Relaxed crystal structures

UV2O6 (P-31m), relaxed in r2SCAN:
{"group": "P-31m", "cell": {"a": 4.994, "c": 4.781}, "sites": [["U", "1a", 0, 0, 0], ["V", "2d", "1/3", "2/3", 0.5], ["O", "6k", 0.3496, 0, 0.2736]]}

UV2O6 (P-31m), relaxed in r2SCANh:
{"group": "P-31m", "cell": {"a": 4.986, "c": 4.761}, "sites": [["U", "1a", 0, 0, 0], ["V", "2d", "1/3", "2/3", 0.5], ["O", "6k", 0.348, 0, 0.273]]}
